Relaxed point defects in SiC (R3m)

Each is one defect in a periodic cell, named by the atoms that it adds and removes. Nearby atoms may have rearranged, and its site needn't be the most stable one. Unless it was free, the lattice is the bulk crystal's, which may come from another functional.

One interstitial Cl atom (C81ClSi81, charge -1), loosely relaxed in r2SCAN:
163
Lattice="-9.2342 0 0 -4.6171 -7.997 0 0 -1.7771 22.6681" pbc="T T T"
C -7.717 -8.014 1.819
C -4.577 -8.015 1.819
C -9.258 -5.345 1.82
C -3.036 -5.346 1.818
C -7.689 -2.625 1.82
C -4.607 -2.624 1.818
C -10.764 -7.993 1.869
C -6.146 -5.326 1.903
C -1.53 -2.663 1.885
Si -6.149 -7.232 2.386
Si -7.794 -4.379 2.387
Si -4.507 -4.381 2.382
Si -12.304 -7.108 2.505
Si -9.229 -7.108 2.505
Si -10.767 -4.446 2.523
Si -9.226 -1.775 2.524
Si -6.149 -1.773 2.505
Si -3.075 -1.774 2.522
Si -6.152 -5.333 4.104
C -6.154 -7.227 4.199
C -7.79 -4.388 4.201
C -4.517 -4.388 4.197
C -12.312 -7.107 4.404
C -9.229 -7.109 4.405
C -10.77 -4.452 4.427
C -9.223 -1.775 4.426
C -6.153 -1.781 4.403
C -3.082 -1.774 4.426
Si -7.678 -7.978 5.043
Si -4.623 -7.977 5.042
Si -9.206 -5.33 5.042
Si -3.095 -5.328 5.041
Si -7.677 -2.684 5.044
Si -4.622 -2.685 5.042
Si -10.768 -7.995 5.057
Si -1.533 -2.664 5.069
Cl -6.138 -5.329 6.013
C -10.765 -7.993 6.95
C -7.674 -7.964 6.956
C -4.624 -7.963 6.954
C -9.193 -5.328 6.955
C -3.102 -5.327 6.954
C -7.668 -2.691 6.955
C -4.625 -2.691 6.954
C -1.53 -2.661 6.962
Si -10.762 -6.198 7.587
Si -9.214 -3.554 7.609
Si -3.075 -3.553 7.609
Si -7.697 -0.889 7.588
Si -4.594 -0.891 7.587
Si -1.53 -0.869 7.607
Si -7.715 -6.231 7.804
Si -4.579 -6.228 7.799
Si -6.144 -3.515 7.8
C -6.152 -5.329 8.156
C -10.759 -6.199 9.489
C -9.212 -3.549 9.515
C -3.065 -3.545 9.513
C -7.693 -0.885 9.487
C -4.594 -0.883 9.488
C -1.526 -0.866 9.513
C -7.813 -6.284 9.684
C -4.468 -6.281 9.681
C -6.137 -3.388 9.683
Si -6.143 -5.32 10.019
Si -10.762 -7.989 10.094
Si -1.526 -2.655 10.121
Si -7.708 -8.013 10.175
Si -4.582 -8.009 10.172
Si -9.256 -5.331 10.176
Si -3.032 -5.33 10.174
Si -7.69 -2.627 10.175
Si -4.594 -2.624 10.175
C -10.764 -7.99 11.996
C -6.149 -5.327 12.004
C -1.53 -2.659 12.023
C -7.684 -8.015 12.054
C -4.608 -8.014 12.051
C -9.246 -5.31 12.056
C -3.049 -5.309 12.054
C -7.706 -2.648 12.053
C -4.586 -2.65 12.054
Si -12.306 -7.102 12.63
Si -9.227 -7.104 12.632
Si -6.15 -7.095 12.629
Si -7.681 -4.445 12.629
Si -4.619 -4.444 12.627
Si -6.148 -1.773 12.63
Si -10.767 -4.426 12.669
Si -9.237 -1.778 12.666
Si -3.061 -1.778 12.668
C -12.307 -7.109 14.529
C -9.233 -7.109 14.531
C -6.152 -7.108 14.53
C -7.691 -4.443 14.532
C -4.615 -4.443 14.53
C -6.153 -1.775 14.529
C -10.77 -4.434 14.556
C -9.236 -1.78 14.552
C -3.068 -1.781 14.554
Si -10.767 -7.994 15.135
Si -7.685 -7.993 15.137
Si -4.613 -7.992 15.136
Si -9.225 -5.327 15.138
Si -6.149 -5.329 15.132
Si -3.075 -5.327 15.137
Si -7.689 -2.665 15.137
Si -4.61 -2.666 15.136
Si -1.532 -2.662 15.16
C -10.762 -7.991 17.022
C -7.684 -7.99 17.024
C -4.607 -7.989 17.024
C -9.222 -5.326 17.026
C -6.146 -5.327 17.024
C -3.069 -5.326 17.025
C -7.683 -2.661 17.024
C -4.607 -2.66 17.024
C -1.529 -2.659 17.038
Si -12.301 -8.877 17.634
Si -9.219 -8.877 17.635
Si -6.142 -8.876 17.643
Si -10.76 -6.211 17.637
Si -7.681 -6.212 17.641
Si -4.604 -6.211 17.64
Si -9.22 -3.547 17.641
Si -6.142 -3.549 17.636
Si -3.066 -3.548 17.641
C -12.296 -8.872 19.521
C -9.213 -8.872 19.521
C -6.138 -8.873 19.534
C -10.754 -6.207 19.527
C -7.678 -6.207 19.533
C -4.598 -6.207 19.532
C -9.214 -3.542 19.53
C -6.138 -3.545 19.522
C -3.061 -3.542 19.53
Si -10.757 -7.991 20.125
Si -7.678 -7.986 20.142
Si -4.602 -7.986 20.141
Si -9.221 -5.32 20.144
Si -6.141 -5.323 20.142
Si -3.06 -5.321 20.142
Si -7.675 -2.654 20.128
Si -4.605 -2.654 20.127
Si -1.523 -2.659 20.142
C -10.759 -7.999 21.996
C -7.681 -7.989 22.029
C -4.602 -7.99 22.028
C -9.222 -5.322 22.027
C -6.142 -5.323 22.029
C -3.062 -5.323 22.025
C -7.673 -2.653 21.998
C -4.612 -2.652 21.997
C -1.525 -2.661 22.026
Si -10.761 -9.768 22.643
Si -12.283 -7.112 22.624
Si -9.24 -7.112 22.624
Si -6.144 -7.103 22.642
Si -7.685 -4.418 22.624
Si -4.604 -4.418 22.624
Si -9.207 -1.782 22.624
Si -3.082 -1.782 22.623
Si -10.762 -4.438 22.661

One interstitial Cl atom (C81ClSi81, charge +1), loosely relaxed in r2SCAN:
163
Lattice="-9.2342 0 0 -4.6171 -7.997 0 0 -1.7771 22.6681" pbc="T T T"
Si -12.313 -5.344 0.031
Si -9.226 -5.341 0.037
Si -6.155 -5.345 0.035
Si -10.769 -2.67 0.036
Si -7.694 -2.676 0.045
C -4.57 -0.872 0.001
Si -9.235 -0.008 0.032
Si -7.61 -7.959 0.146
Si -10.835 -7.947 0.225
Si -4.596 -2.763 0.228
C -4.624 -8.004 1.931
C -6.155 -5.351 1.933
C -9.234 -5.347 1.926
C -3.085 -5.347 1.93
C -7.695 -2.677 1.933
C -1.542 -2.676 1.925
C -7.67 -7.994 2.01
C -10.816 -7.984 2.056
C -4.617 -2.728 2.059
Si -12.345 -7.11 2.618
Si -9.236 -7.111 2.607
Si -6.148 -7.117 2.606
Si -10.778 -4.458 2.563
Si -7.697 -4.459 2.567
Si -4.623 -4.49 2.62
Si -9.238 -1.789 2.566
Si -6.172 -1.799 2.616
Si -3.07 -1.796 2.607
C -12.334 -7.117 4.49
C -9.239 -7.122 4.482
C -6.156 -7.122 4.482
C -10.782 -4.462 4.456
C -7.699 -4.462 4.458
C -4.624 -4.478 4.492
C -9.241 -1.792 4.457
C -6.167 -1.797 4.488
C -3.081 -1.795 4.482
Si -10.781 -8.008 5.092
Si -7.695 -8.01 5.094
Si -4.624 -8.011 5.1
Si -9.237 -5.343 5.087
Si -6.161 -5.35 5.101
Si -3.082 -5.347 5.103
Si -7.703 -2.683 5.088
Si -4.62 -2.686 5.093
Si -1.539 -2.682 5.085
C -10.773 -8.006 6.97
C -7.693 -8.007 6.971
C -4.617 -8.011 6.973
C -9.233 -5.339 6.967
C -6.158 -5.341 6.974
C -3.073 -5.34 6.974
C -7.696 -2.678 6.966
C -4.615 -2.678 6.97
C -1.536 -2.679 6.965
Si -10.768 -6.227 7.593
Si -7.692 -6.228 7.593
Si -4.613 -6.227 7.591
Si -9.23 -3.562 7.593
Si -6.153 -3.562 7.592
Si -3.073 -3.562 7.593
Si -7.69 -0.899 7.59
Si -4.613 -0.897 7.59
Si -1.536 -0.899 7.591
C -10.763 -6.224 9.479
C -7.686 -6.224 9.479
C -4.608 -6.222 9.475
C -9.224 -3.557 9.48
C -6.146 -3.556 9.478
C -3.068 -3.556 9.478
C -7.684 -0.894 9.475
C -4.608 -0.893 9.477
C -1.531 -0.894 9.476
Si -10.766 -8.005 10.088
Si -7.689 -8.005 10.087
Si -4.609 -8.003 10.078
Si -9.227 -5.337 10.089
Si -6.149 -5.336 10.087
Si -3.072 -5.336 10.087
Si -7.686 -2.671 10.089
Si -4.61 -2.671 10.088
Si -1.533 -2.672 10.089
C -10.767 -8.006 11.974
C -7.692 -8.007 11.971
C -4.611 -8.004 11.955
C -9.229 -5.339 11.97
C -6.149 -5.337 11.973
C -3.074 -5.338 11.973
C -7.688 -2.673 11.974
C -4.612 -2.672 11.974
C -1.536 -2.674 11.973
Si -12.313 -7.12 12.577
Si -9.231 -7.115 12.588
Si -6.149 -7.122 12.573
Si -10.768 -4.454 12.589
Si -7.695 -4.454 12.587
Si -4.613 -4.449 12.59
Si -9.232 -1.78 12.574
Si -6.15 -1.787 12.591
Si -3.077 -1.788 12.59
C -12.318 -7.124 14.463
C -9.233 -7.118 14.483
C -6.148 -7.128 14.454
C -10.77 -4.456 14.483
C -7.697 -4.457 14.479
C -4.615 -4.451 14.495
C -9.236 -1.778 14.455
C -6.153 -1.79 14.496
C -3.078 -1.789 14.492
Si -10.78 -7.995 15.075
Si -7.679 -7.996 15.071
Si -4.614 -8.006 15.087
Si -6.155 -5.362 15.064
Si -3.07 -5.355 15.076
Si -9.23 -5.34 15.103
Si -7.711 -2.668 15.064
Si -4.609 -2.672 15.095
Si -1.519 -2.669 15.071
C -7.661 -7.983 16.949
C -6.15 -5.375 16.933
C -7.72 -2.653 16.934
C -1.502 -2.658 16.948
C -10.79 -7.984 16.956
C -4.608 -8.001 16.986
C -3.066 -5.367 16.956
C -9.227 -5.337 17.003
C -4.604 -2.669 17.067
Si -9.222 -8.76 17.523
Si -6.248 -3.617 17.479
Si -2.957 -3.619 17.525
Si -12.306 -8.889 17.612
Si -6.14 -8.886 17.613
Si -10.764 -6.224 17.633
Si -7.682 -6.223 17.623
Si -4.609 -6.226 17.613
Si -9.222 -3.554 17.622
Si -4.571 -2.647 19.205
C -6.256 -3.619 19.295
C -9.21 -8.806 19.386
C -2.989 -3.585 19.386
C -12.297 -8.89 19.518
C -6.141 -8.885 19.517
C -10.773 -6.226 19.542
C -7.688 -6.235 19.534
C -4.608 -6.216 19.519
C -9.236 -3.551 19.533
Si -7.682 -8.014 20.148
Si -6.155 -5.345 20.139
Si -7.699 -2.668 20.139
Si -1.539 -2.659 20.148
Si -10.761 -8.02 20.154
Si -4.606 -7.999 20.159
Si -9.229 -5.336 20.168
Si -3.085 -5.322 20.156
Cl -5.113 -2.97 21.117
C -10.755 -8.023 22.07
C -7.695 -8.015 22.056
C -4.612 -8.003 22.054
C -9.229 -5.338 22.063
C -6.143 -5.336 22.085
C -3.084 -5.318 22.073
C -7.681 -2.667 22.083
C -1.545 -2.671 22.056

One interstitial Cl atom (C81ClSi81, atomic moments summing to 0.2 μB), loosely relaxed in r2SCAN:
163
Lattice="-9.2342 0 0 -4.6171 -7.997 0 0 -1.7771 22.6681" pbc="T T T"
Si -9.222 -5.337 0.03
Si -6.15 -5.341 0.033
Si -3.088 -5.347 0.038
Si -10.764 -2.665 0.03
Si -7.69 -2.672 0.042
C -4.566 -0.868 0.017
Si -9.231 -0.004 0.032
Si -7.602 -7.954 0.144
Si -10.851 -7.943 0.235
Si -4.601 -2.774 0.236
C -4.626 -8.006 1.937
C -9.237 -5.35 1.925
C -6.158 -5.353 1.937
C -3.086 -5.347 1.937
C -7.699 -2.679 1.936
C -1.546 -2.678 1.925
C -7.671 -7.996 2.013
C -10.817 -7.987 2.066
C -4.62 -2.726 2.066
Si -12.346 -7.11 2.608
Si -9.239 -7.117 2.602
Si -6.15 -7.118 2.598
Si -10.783 -4.463 2.557
Si -7.701 -4.463 2.557
Si -4.624 -4.49 2.607
Si -9.243 -1.792 2.557
Si -6.172 -1.799 2.605
Si -3.076 -1.797 2.602
C -12.34 -7.122 4.49
C -9.243 -7.126 4.483
C -6.16 -7.126 4.484
C -10.786 -4.466 4.456
C -7.705 -4.466 4.457
C -4.63 -4.482 4.49
C -9.246 -1.797 4.457
C -6.174 -1.802 4.487
C -3.084 -1.8 4.483
Si -10.787 -8.013 5.082
Si -7.699 -8.014 5.087
Si -4.628 -8.016 5.092
Si -6.166 -5.353 5.092
Si -3.087 -5.351 5.094
Si -9.242 -5.347 5.08
Si -7.708 -2.687 5.08
Si -4.625 -2.69 5.082
Si -1.543 -2.687 5.08
C -10.775 -8.009 6.967
C -7.695 -8.01 6.97
C -4.62 -8.014 6.973
C -9.235 -5.342 6.966
C -6.161 -5.344 6.972
C -3.076 -5.343 6.972
C -7.699 -2.681 6.966
C -4.618 -2.681 6.967
C -1.537 -2.681 6.966
Si -10.77 -6.231 7.587
Si -7.694 -6.231 7.588
Si -4.615 -6.23 7.585
Si -9.232 -3.565 7.589
Si -6.155 -3.564 7.586
Si -3.075 -3.564 7.586
Si -7.693 -0.901 7.585
Si -4.616 -0.9 7.583
Si -1.538 -0.902 7.587
C -10.764 -6.226 9.476
C -7.687 -6.226 9.478
C -4.608 -6.224 9.472
C -9.225 -3.559 9.478
C -6.147 -3.559 9.475
C -3.069 -3.559 9.475
C -7.685 -0.895 9.473
C -4.609 -0.895 9.473
C -1.531 -0.896 9.475
Si -10.766 -8.006 10.085
Si -7.69 -8.006 10.084
Si -4.61 -8.004 10.077
Si -9.228 -5.339 10.086
Si -6.149 -5.338 10.084
Si -3.072 -5.338 10.084
Si -7.687 -2.673 10.086
Si -4.611 -2.673 10.084
Si -1.534 -2.674 10.086
C -10.766 -8.006 11.97
C -7.692 -8.007 11.968
C -4.611 -8.005 11.953
C -9.229 -5.34 11.968
C -6.15 -5.338 11.969
C -3.073 -5.338 11.969
C -7.688 -2.674 11.97
C -4.611 -2.673 11.97
C -1.536 -2.674 11.97
Si -12.313 -7.12 12.577
Si -9.231 -7.116 12.589
Si -6.149 -7.122 12.574
Si -10.767 -4.454 12.59
Si -7.695 -4.455 12.588
Si -4.613 -4.449 12.59
Si -9.232 -1.781 12.575
Si -6.15 -1.788 12.591
Si -3.077 -1.788 12.59
C -12.317 -7.123 14.46
C -9.233 -7.118 14.481
C -6.147 -7.127 14.452
C -10.77 -4.455 14.481
C -7.696 -4.455 14.477
C -4.615 -4.451 14.489
C -9.235 -1.778 14.453
C -6.152 -1.789 14.49
C -3.077 -1.789 14.488
Si -10.78 -7.995 15.079
Si -7.677 -7.995 15.076
Si -4.612 -8.005 15.093
Si -6.154 -5.36 15.068
Si -3.07 -5.354 15.079
Si -9.229 -5.34 15.108
Si -7.709 -2.666 15.069
Si -4.609 -2.672 15.098
Si -1.519 -2.668 15.076
C -7.659 -7.982 16.949
C -6.147 -5.372 16.933
C -7.718 -2.652 16.934
C -1.5 -2.656 16.949
C -10.785 -7.982 16.954
C -4.606 -8 16.987
C -3.063 -5.363 16.954
C -9.224 -5.335 17.002
C -4.602 -2.666 17.054
Si -9.219 -8.763 17.533
Si -6.24 -3.612 17.484
Si -2.959 -3.614 17.533
Si -12.301 -8.885 17.62
Si -6.139 -8.884 17.621
Si -10.762 -6.221 17.64
Si -7.679 -6.221 17.63
Si -4.604 -6.222 17.62
Si -9.22 -3.552 17.63
Si -4.566 -2.642 19.234
C -6.248 -3.613 19.295
C -9.205 -8.801 19.39
C -2.986 -3.579 19.39
C -12.29 -8.885 19.52
C -6.136 -8.88 19.518
C -10.768 -6.222 19.539
C -7.682 -6.229 19.532
C -4.601 -6.209 19.519
C -9.23 -3.547 19.533
Si -6.151 -5.341 20.149
Si -7.695 -2.666 20.149
Si -10.753 -8.011 20.164
Si -7.679 -8.009 20.161
Si -4.604 -7.996 20.168
Si -9.226 -5.333 20.178
Si -3.074 -5.317 20.164
Si -1.535 -2.656 20.161
Cl -5.111 -2.961 21.136
C -10.754 -8.018 22.075
C -7.693 -8.011 22.062
C -4.612 -8.002 22.055
C -9.226 -5.335 22.067
C -6.141 -5.332 22.084
C -3.08 -5.317 22.075
C -7.68 -2.664 22.084
C -1.543 -2.668 22.061

One Si vacancy (C81Si80), relaxed in r2SCAN:
161
Lattice="-4.6171 -7.997 0 -4.6171 7.997 0 -1.539 -0.8886 -22.6681" pbc="T T T"
Si -7.692 -6.216 -22.658
Si -4.614 -6.214 -22.66
Si -9.229 -3.554 -22.658
Si -6.153 -3.552 -22.656
Si -3.077 -3.553 -22.658
Si -10.77 -0.887 -22.653
Si -7.689 -0.889 -22.66
Si -4.615 -0.888 -22.658
Si -6.153 1.779 -22.652
C -4.615 -6.211 -20.778
C -6.152 -3.552 -20.765
C -3.078 -3.552 -20.773
C -7.686 -0.891 -20.778
C -4.615 -0.89 -20.773
C -6.152 1.779 -20.761
C -3.073 1.783 -20.774
C -4.609 4.444 -20.774
C -1.534 -0.885 -20.747
Si -6.153 -5.33 -20.139
Si -7.693 -2.663 -20.139
Si -4.612 -2.663 -20.137
Si -9.221 0.007 -20.15
Si -6.151 -0.001 -20.135
Si -3.076 0.006 -20.141
Si -7.693 2.67 -20.135
Si -4.611 2.669 -20.133
Si -6.15 5.33 -20.141
C -9.064 0.098 -18.308
C -3.234 0.093 -18.293
C -6.154 5.15 -18.293
C -6.156 -5.326 -18.239
C -7.69 -2.668 -18.239
C -4.62 -2.668 -18.237
C -6.151 -0.002 -18.237
C -7.694 2.671 -18.237
C -4.611 2.669 -18.234
Si -4.632 -6.209 -17.6
Si -6.156 -3.554 -17.612
Si -3.092 -3.542 -17.595
Si -7.693 -0.907 -17.6
Si -4.613 -0.907 -17.595
Si -6.153 1.779 -17.615
Si -3.067 1.789 -17.599
Si -4.601 4.446 -17.599
C -4.622 -6.219 -15.719
C -6.159 -3.556 -15.72
C -3.087 -3.559 -15.715
C -7.697 -0.893 -15.719
C -4.625 -0.893 -15.715
C -6.159 1.775 -15.724
C -3.081 1.781 -15.717
C -4.615 4.438 -15.717
C -1.551 -0.895 -15.523
Si -6.162 -7.095 -15.093
Si -7.696 -4.444 -15.084
Si -4.623 -4.445 -15.085
Si -9.225 -1.789 -15.093
Si -6.161 -1.781 -15.085
Si -3.1 -1.79 -15.085
Si -7.699 0.886 -15.092
Si -4.62 0.887 -15.091
Si -6.159 3.553 -15.091
C -6.16 -7.104 -13.186
C -7.698 -4.444 -13.192
C -4.621 -4.445 -13.193
C -9.232 -1.782 -13.186
C -6.16 -1.78 -13.193
C -3.09 -1.784 -13.181
C -7.699 0.886 -13.197
C -4.62 0.886 -13.195
C -6.159 3.553 -13.195
Si -4.619 -6.221 -12.569
Si -6.159 -3.556 -12.568
Si -3.083 -3.559 -12.567
Si -7.697 -0.89 -12.569
Si -4.624 -0.89 -12.567
Si -1.543 -0.891 -12.576
Si -6.159 1.775 -12.573
Si -3.083 1.777 -12.569
Si -4.62 4.439 -12.569
C -4.619 -6.221 -10.682
C -6.158 -3.556 -10.682
C -3.08 -3.557 -10.681
C -7.697 -0.889 -10.682
C -4.621 -0.889 -10.681
C -1.542 -0.89 -10.685
C -6.159 1.776 -10.684
C -3.081 1.776 -10.682
C -4.62 4.441 -10.682
Si -6.158 -5.333 -10.052
Si -7.698 -2.667 -10.052
Si -4.619 -2.667 -10.052
Si -9.237 -0.002 -10.053
Si -6.159 0 -10.051
Si -3.08 -0.002 -10.053
Si -7.697 2.664 -10.051
Si -4.62 2.664 -10.052
Si -6.158 5.331 -10.053
C -6.157 -5.332 -8.159
C -7.696 -2.666 -8.159
C -4.618 -2.666 -8.159
C -9.235 -0.001 -8.159
C -6.157 0 -8.158
C -3.079 -0.001 -8.159
C -7.696 2.665 -8.158
C -4.618 2.665 -8.159
C -6.157 5.331 -8.159
Si -4.618 -6.221 -7.536
Si -6.157 -3.555 -7.536
Si -3.079 -3.555 -7.536
Si -7.696 -0.889 -7.536
Si -4.618 -0.889 -7.536
Si -1.54 -0.889 -7.536
Si -6.157 1.777 -7.535
Si -3.079 1.776 -7.536
Si -4.618 4.442 -7.536
C -4.617 -6.22 -5.649
C -6.156 -3.554 -5.649
C -3.078 -3.554 -5.649
C -7.695 -0.888 -5.649
C -4.617 -0.888 -5.649
C -1.538 -0.888 -5.649
C -6.156 1.777 -5.648
C -3.078 1.777 -5.649
C -4.617 4.443 -5.649
Si -4.617 -4.443 -5.019
Si -6.156 -1.777 -5.019
Si -3.077 -1.777 -5.019
Si -7.695 0.889 -5.018
Si -4.616 0.889 -5.018
Si -1.539 0.889 -5.018
Si -6.155 3.555 -5.018
Si -3.078 3.554 -5.018
Si -4.617 6.22 -5.018
C -4.615 -4.442 -3.126
C -6.155 -1.776 -3.126
C -3.075 -1.776 -3.127
C -7.693 0.89 -3.125
C -4.615 0.89 -3.125
C -1.538 0.89 -3.125
C -6.154 3.555 -3.125
C -3.076 3.555 -3.125
C -4.615 6.221 -3.125
Si -4.615 -6.22 -2.501
Si -6.154 -3.553 -2.503
Si -3.076 -3.552 -2.504
Si -7.694 -0.887 -2.501
Si -4.615 -0.888 -2.504
Si -1.536 -0.887 -2.501
Si -6.154 1.779 -2.501
Si -3.077 1.778 -2.501
Si -4.615 4.443 -2.501
C -4.614 -6.219 -0.612
C -6.152 -3.552 -0.617
C -3.076 -3.551 -0.618
C -7.693 -0.887 -0.612
C -4.613 -0.889 -0.618
C -1.535 -0.886 -0.612
C -6.153 1.779 -0.613
C -3.076 1.779 -0.613
C -4.614 4.444 -0.613
